Relaxed structures: P63/mmc MnBi(10-10) on Pm-3m RuAl(110)

1 cell of MnBi(10-10) on 2 of RuAl(110), with [1-210] along [1-10]; the film is strained by −0.7% and −1.6% in the plane and +1.2% along its normal. The learned potential PET-MAD placed the film on the substrate, for up to three pairs of terminations. DFT then relaxed up to 6 Å on each side of the interface, with the rest of the substrate held and the rest of the film rigid, and the same atoms of each slab alone.

The interface (12 Al, 8 Bi, 8 Mn and 12 Ru atoms), relaxed in r2SCAN+rVV10:
40
Lattice="0 4.2124 0 -5.9573 0 0 0 0 40.32" pbc="T T F"
Ru -5.954 2.103 6.986
Ru -2.975 2.103 6.986
Al -4.465 4.21 7.019
Al -1.486 4.21 7.019
Al -4.466 2.102 9.058
Al -1.487 2.102 9.058
Ru -5.955 4.208 9.091
Ru -2.977 4.208 9.091
Ru -5.956 2.105 11.161
Ru -2.977 2.105 11.161
Al -4.467 4.211 11.177
Al -1.488 4.211 11.177
Al -4.467 2.103 13.249
Al -1.488 2.103 13.251
Ru -2.971 4.21 13.289
Ru -0.005 4.21 13.29
Ru -2.974 2.101 15.337
Ru -0.002 2.101 15.337
Al -4.467 4.207 15.393
Al -1.488 4.207 15.456
Al -4.467 2.094 17.356
Al -1.488 2.098 17.358
Ru -5.925 4.2 17.583
Ru -3.009 4.2 17.581
Mn -5.757 2.163 19.74
Mn -3.179 2.162 19.738
Bi -1.489 0.054 19.833
Bi -4.466 0.057 21.483
Bi -1.485 2.164 22.761
Mn -2.97 0.057 23.99
Mn -0.001 0.057 23.991
Bi -4.464 2.164 25.217
Bi -1.485 0.057 26.468
Mn -5.953 2.164 27.719
Mn -2.975 2.164 27.719
Bi -4.464 0.057 28.97
Bi -1.485 2.164 30.221
Mn -5.953 0.057 31.471
Mn -2.975 0.057 31.471
Bi -4.464 2.164 32.722

The strained slab of P63/mmc MnBi(10-10) alone (8 Bi and 8 Mn atoms), relaxed in r2SCAN+rVV10:
16
Lattice="0 4.2124 0 -5.9573 0 0 0 0 26.88" pbc="T T F"
Bi -1.488 0.031 6.556
Mn -2.913 2.136 7.862
Mn -0.063 2.137 7.862
Bi -4.467 0.03 9.018
Bi -1.488 2.136 10.355
Mn -5.949 0.03 11.56
Mn -2.985 0.03 11.56
Bi -4.467 2.136 12.815
Bi -1.489 0.03 14.065
Mn -2.978 2.136 15.316
Mn 0.001 2.136 15.316
Bi -4.467 0.03 16.567
Bi -1.489 2.136 17.818
Mn -2.978 0.03 19.069
Mn 0.001 0.03 19.069
Bi -4.467 2.136 20.32
